Relaxed point defects in HgZn2O3 (Fdd2)

Each is one defect in a periodic cell, named by the atoms that it adds and removes. Nearby atoms may have rearranged, and its site needn't be the most stable one. Unless it was free, the lattice is the bulk crystal's, which may come from another functional.

One interstitial Fe atom (FeHg12O36Zn24, net moment 4.2 μB), relaxed in r2SCAN with the lattice free:
73
Lattice="-0.0362 -0.0255 9.359 10.3565 0.018 4.6403 0.0126 10.1607 4.652" pbc="T T T"
Hg 1.717 1.674 2.302
O 1.511 3.578 3.514
O 5.161 0.332 3.622
Zn 6.861 0.081 4.532
Hg 0.078 6.531 4.502
Zn 0.237 0.137 4.628
Hg 3.47 3.485 4.633
Zn 3.504 0.034 4.651
Zn 6.916 3.299 4.652
O 7.13 1.641 5.72
O 10.184 1.632 5.713
O 3.191 8.503 5.659
O 0.289 8.631 5.68
O 3.3 1.571 5.839
O 0.205 1.717 5.767
O 3.429 5.375 5.946
O 6.885 4.741 6.058
Zn 1.71 5.114 6.941
Hg 5.256 1.655 6.952
Zn 8.681 1.707 6.975
Zn 1.759 1.814 6.997
Zn 5.093 5.052 6.979
Zn 8.65 5.057 6.968
Zn 1.732 8.425 6.997
Hg 5.054 8.567 6.989
O 1.918 3.476 8.046
O 1.494 6.758 8.038
O 8.415 6.753 8.03
O 8.969 0.175 8.136
O 8.822 3.39 8.051
O 5.292 6.671 8.071
O 1.658 0.285 8.244
O 4.989 3.529 8.19
O 1.868 9.93 8.259
Zn -0.009 0.075 9.236
Hg 0 3.485 9.233
Zn 6.826 6.76 9.24
Zn 3.268 -0.005 9.343
Zn 3.418 3.318 9.327
Zn 10.329 3.397 9.344
Hg 6.957 3.486 9.284
Hg 3.369 6.648 9.343
Zn 0.039 6.706 9.341
O 6.623 8.521 10.32
O 3.584 1.655 10.389
O 3.638 8.606 10.429
O 6.637 1.529 10.527
O 3.415 4.791 10.649
O 6.865 5.375 10.63
O 10.272 4.893 10.672
Hg 8.648 8.533 10.793
Hg 8.662 1.689 11.614
Zn 1.701 5.03 11.614
Zn 5.139 5.071 11.6
Zn 5.133 8.418 11.647
Hg 1.689 8.594 11.573
Zn 5.054 1.818 11.708
Zn 8.565 5.214 11.659
O 1.906 6.655 12.706
O 4.937 6.758 12.693
O 5.343 3.458 12.753
O 8.37 3.619 12.795
O 8.697 6.803 12.888
O 5.03 9.895 12.973
Zn 8.52 8.66 13.5
Hg 6.645 6.354 14.002
Zn 3.388 6.819 13.976
Fe 6.233 10.065 14.394
O 10.071 8.528 14.933
O 7.2 8.556 14.954
O 10.314 5.323 15.323
Zn 8.647 8.39 16.38
O 8.591 9.923 17.599
